Relaxed structures: Fm-3m Ca(110) on Pbcm CaNb2O4(100)

3 cells of Ca(110) on 1 of CaNb2O4(100), with [001] along [001]; the film is strained by +5.0% and +0.8% in the plane and −1.5% along its normal. The learned potential PET-MAD placed the film on the substrate, for up to three pairs of terminations. DFT then relaxed up to 6 Å on each side of the interface, with the rest of the substrate held and the rest of the film rigid, and the same atoms of each slab alone.

The interface (Ca38Nb40O80), relaxed in r2SCAN+rVV10:
158
Lattice="5.8308 0 0 0 11.8797 0 0 0 50.4" pbc="T T F"
Nb 0 8.914 6.985
Nb 2.915 8.914 6.984
O 1.459 7.575 7.65
O 4.374 7.622 7.625
O 1.456 10.199 7.63
O 4.371 10.25 7.649
Ca 4.371 0.111 9.304
Ca 1.457 5.83 9.299
Nb 1.457 8.943 9.368
Nb 4.372 8.878 9.368
O 0.011 1.627 10.206
O 2.905 1.631 10.205
O 2.923 4.316 10.204
O 5.818 4.312 10.202
O 0.023 7.585 10.189
O 2.891 7.584 10.19
O 2.938 10.239 10.193
O 5.805 10.239 10.193
Nb 4.373 2.925 10.973
Nb 1.458 3.018 10.973
Ca 4.373 5.969 11.136
Ca 1.456 11.853 11.139
Nb 0 8.91 11.906
Nb 2.915 8.911 11.906
O 1.461 1.709 12.624
O 4.375 1.671 12.637
O 4.374 4.231 12.624
O 1.457 4.267 12.639
O 1.459 7.638 12.738
O 4.373 7.604 12.726
O 1.456 10.216 12.729
O 4.372 10.18 12.742
Nb 0 2.97 13.468
Nb 2.915 2.97 13.468
Ca 4.373 0.043 14.239
Ca 1.458 5.897 14.239
Nb 4.373 8.865 14.402
Nb 1.458 8.954 14.402
O 0.027 1.637 15.167
O 2.888 1.637 15.167
O 2.942 4.303 15.167
O 5.804 4.303 15.167
O 0.027 7.576 15.244
O 2.888 7.576 15.244
O 2.942 10.243 15.244
O 5.804 10.243 15.244
Nb 4.373 2.925 16.009
Nb 1.458 3.014 16.009
Ca 4.373 5.983 16.172
Ca 1.458 11.837 16.172
Nb 0 8.91 16.943
Nb 2.915 8.91 16.943
O 1.458 1.704 17.662
O 4.373 1.661 17.693
O 4.373 4.236 17.662
O 1.458 4.279 17.693
O 1.458 7.644 17.797
O 4.373 7.601 17.767
O 1.458 10.219 17.767
O 4.373 10.176 17.797
Nb 0 2.97 18.516
Nb 2.915 2.97 18.516
Ca 4.373 0.043 19.288
Ca 1.458 5.897 19.288
Nb 4.373 8.865 19.45
Nb 1.458 8.954 19.45
O 0.027 1.637 20.215
O 2.888 1.637 20.215
O 2.942 4.303 20.215
O 5.804 4.303 20.215
O 0.027 7.576 20.293
O 2.888 7.576 20.293
O 2.942 10.243 20.293
O 5.804 10.243 20.293
Nb 4.373 2.925 21.058
Nb 1.458 3.014 21.058
Ca 4.373 5.983 21.22
Ca 1.458 11.837 21.22
Nb 0 8.91 21.992
Nb 2.915 8.91 21.992
O 1.458 1.704 22.711
O 4.373 1.661 22.741
O 4.373 4.236 22.711
O 1.458 4.279 22.741
O 1.458 7.644 22.846
O 4.373 7.601 22.815
O 1.458 10.219 22.815
O 4.373 10.176 22.846
Nb 0 2.97 23.565
Nb 2.915 2.97 23.565
Ca 4.373 0.043 24.336
Ca 1.458 5.897 24.336
Nb 4.373 8.865 24.499
Nb 1.458 8.954 24.499
O 0.027 1.637 25.264
O 2.888 1.637 25.264
O 2.942 4.303 25.264
O 5.804 4.303 25.264
O 0.027 7.576 25.341
O 2.888 7.576 25.341
O 2.942 10.243 25.341
O 5.804 10.243 25.341
Nb 4.373 2.925 26.106
Nb 1.458 3.014 26.106
Ca 4.373 5.983 26.269
Ca 1.458 11.837 26.269
Nb 0 8.91 27.04
Nb 2.915 8.91 27.04
O 1.457 1.701 27.753
O 4.372 1.662 27.786
O 4.373 4.244 27.762
O 1.457 4.275 27.784
O 1.458 10.227 27.83
O 4.373 7.617 27.909
O 1.457 7.656 27.878
O 4.373 10.147 27.915
Nb 0.004 2.966 28.615
Nb 2.91 2.966 28.615
Ca 1.456 5.905 29.332
Ca 4.372 0.042 29.375
Nb 1.457 8.995 29.506
Nb 4.373 8.899 29.613
O 0.033 1.636 30.302
O 2.879 1.636 30.302
O 2.922 4.304 30.306
O 5.821 4.303 30.306
O 2.936 10.26 30.335
O 5.808 10.261 30.336
O 0.083 7.616 30.4
O 2.829 7.617 30.4
Ca 4.371 5.983 30.991
Nb 4.372 2.923 31.141
Nb 1.456 2.996 31.207
Ca 1.457 11.796 31.228
Ca 1.455 8.077 32.358
O 4.372 1.547 32.752
O 1.456 1.597 32.832
O 4.372 4.286 32.795
O 1.456 4.183 32.983
Nb 2.977 2.873 33.653
Nb 5.765 2.873 33.654
Ca 4.375 11.352 33.676
Ca 4.376 6.064 34.273
Ca 1.462 0.747 35.673
Ca 1.462 4.871 35.753
Ca 1.47 8.812 35.822
Ca 4.38 2.898 37.018
Ca 4.385 10.871 37.647
Ca 4.388 6.894 37.822
Ca 1.47 1.034 39.548
Ca 1.47 4.994 39.548
Ca 1.47 8.953 39.548
Ca 4.384 3.01 41.472
Ca 4.384 6.97 41.472
Ca 4.384 10.93 41.472
Ca 1.469 1.027 43.28
Ca 1.469 4.987 43.28
Ca 1.469 8.946 43.28

The strained slab of Fm-3m Ca(110) alone (Ca18), relaxed in r2SCAN+rVV10:
18
Lattice="5.8308 0 0 0 11.8797 0 0 0 22.4" pbc="T T F"
Ca 4.518 2.921 6.514
Ca 4.517 6.881 6.514
Ca 4.517 10.841 6.514
Ca 1.601 0.943 8.305
Ca 1.601 4.902 8.306
Ca 1.602 8.862 8.305
Ca 4.516 2.919 10.222
Ca 4.515 6.878 10.223
Ca 4.516 10.838 10.221
Ca 1.599 0.936 12.154
Ca 1.599 4.896 12.154
Ca 1.599 8.856 12.154
Ca 4.513 2.912 14.078
Ca 4.513 6.872 14.078
Ca 4.513 10.832 14.078
Ca 1.598 0.929 15.886
Ca 1.598 4.889 15.886
Ca 1.598 8.849 15.886

The interface (Ca38Nb40O80), relaxed in r2SCAN+rVV10:
158
Lattice="5.8308 0 0 0 11.8797 0 0 0 50.4" pbc="T T F"
Nb 1.459 8.869 6.708
Nb 4.375 8.962 6.707
O 2.969 7.565 7.38
O 5.784 7.565 7.379
O 0.051 10.262 7.383
O 2.867 10.26 7.385
Ca 4.377 5.954 8.476
Ca 1.462 11.871 8.483
Nb 0 8.913 9.124
Nb 2.916 8.912 9.124
O 1.456 1.699 9.881
O 4.37 1.692 9.917
O 4.369 4.249 9.881
O 1.453 4.255 9.914
O 1.458 7.647 9.942
O 4.374 7.618 9.937
O 1.457 10.205 9.941
O 4.372 10.175 9.949
Nb 2.914 2.973 10.639
Nb 5.829 2.974 10.639
Ca 4.374 0.062 11.428
Ca 1.458 5.883 11.428
Nb 1.457 8.948 11.619
Nb 4.373 8.873 11.619
O 0.023 1.648 12.344
O 2.896 1.648 12.345
O 2.937 4.294 12.346
O 5.81 4.294 12.347
O 0.022 7.573 12.442
O 2.896 7.572 12.443
O 2.937 10.247 12.445
O 5.809 10.247 12.445
Nb 4.373 2.925 13.197
Nb 1.458 3.014 13.197
Ca 4.373 5.983 13.36
Ca 1.458 11.837 13.36
Nb 0 8.91 14.131
Nb 2.915 8.91 14.131
O 1.458 1.704 14.85
O 4.373 4.236 14.85
O 4.373 1.661 14.881
O 1.458 4.279 14.881
O 1.458 7.644 14.985
O 4.373 7.601 14.954
O 1.458 10.219 14.954
O 4.373 10.176 14.985
Nb 0 2.97 15.704
Nb 2.915 2.97 15.704
Ca 4.373 0.043 16.476
Ca 1.458 5.897 16.476
Nb 4.373 8.865 16.638
Nb 1.458 8.954 16.638
O 0.027 1.637 17.403
O 2.888 1.637 17.403
O 2.942 4.303 17.403
O 5.804 4.303 17.403
O 0.027 7.576 17.481
O 2.888 7.576 17.481
O 2.942 10.243 17.481
O 5.804 10.243 17.481
Nb 4.373 2.925 18.246
Nb 1.458 3.014 18.246
Ca 4.373 5.983 18.408
Ca 1.458 11.837 18.408
Nb 0 8.91 19.18
Nb 2.915 8.91 19.18
O 1.458 1.704 19.898
O 4.373 1.661 19.929
O 4.373 4.236 19.898
O 1.458 4.279 19.929
O 1.458 7.644 20.034
O 4.373 7.601 20.003
O 1.458 10.219 20.003
O 4.373 10.176 20.034
Nb 0 2.97 20.752
Nb 2.915 2.97 20.752
Ca 4.373 0.043 21.524
Ca 1.458 5.897 21.524
Nb 4.373 8.865 21.686
Nb 1.458 8.954 21.686
O 0.027 1.637 22.451
O 2.888 1.637 22.451
O 2.942 4.303 22.451
O 5.804 4.303 22.451
O 0.027 7.576 22.529
O 2.888 7.576 22.529
O 2.942 10.243 22.529
O 5.804 10.243 22.529
Nb 4.373 2.925 23.294
Nb 1.458 3.014 23.294
Ca 4.373 5.983 23.456
Ca 1.458 11.837 23.456
Nb 0 8.91 24.228
Nb 2.915 8.91 24.228
O 1.458 1.704 24.947
O 4.373 4.236 24.947
O 4.373 1.661 24.978
O 1.458 4.279 24.978
O 1.458 7.644 25.082
O 4.373 7.601 25.051
O 1.458 10.219 25.051
O 4.373 10.176 25.082
Nb 0 2.97 25.801
Nb 2.915 2.97 25.801
Ca 4.373 0.043 26.572
Ca 1.458 5.897 26.572
Nb 4.373 8.865 26.735
Nb 1.458 8.954 26.735
O 0.024 1.632 27.481
O 2.892 1.635 27.485
O 2.94 4.305 27.484
O 5.808 4.308 27.481
O 0.028 7.597 27.589
O 2.89 7.596 27.593
O 2.94 10.223 27.593
O 5.802 10.223 27.589
Nb 4.38 2.932 28.312
Nb 1.452 3.008 28.312
Ca 4.393 6.01 28.499
Ca 1.438 11.81 28.5
Nb -0.001 8.91 29.317
Nb 2.915 8.91 29.323
O 1.447 1.707 29.96
O 4.39 1.665 29.989
O 4.386 4.234 29.959
O 1.443 4.276 29.988
O 4.364 7.624 30.037
O 1.465 10.197 30.038
O 1.449 7.651 30.078
O 4.381 10.17 30.078
Nb 0.001 2.971 30.845
Nb 2.917 2.97 30.76
Ca 1.676 5.949 31.449
Ca 4.16 11.872 31.451
O 2.912 1.68 32.401
O 2.923 4.264 32.399
O 5.782 1.601 32.571
O 0.052 4.342 32.57
Nb 1.551 2.967 33.284
Nb 4.284 2.978 33.285
Ca 0.017 8.916 33.596
Ca 0.172 0.521 34.532
Ca 5.665 5.428 34.529
Ca 2.8 7.004 36.038
Ca 3.042 10.843 36.04
Ca 2.92 2.982 36.235
Ca 0.007 8.93 37.793
Ca 0.02 0.991 38.17
Ca 5.821 4.992 38.171
Ca 2.921 2.993 39.967
Ca 2.921 6.953 39.967
Ca 2.921 10.913 39.967
Ca 0.004 1.009 41.891
Ca 0.004 4.969 41.891
Ca 0.004 8.929 41.891
Ca 2.919 2.986 43.7
Ca 2.919 6.946 43.7
Ca 2.919 10.906 43.7
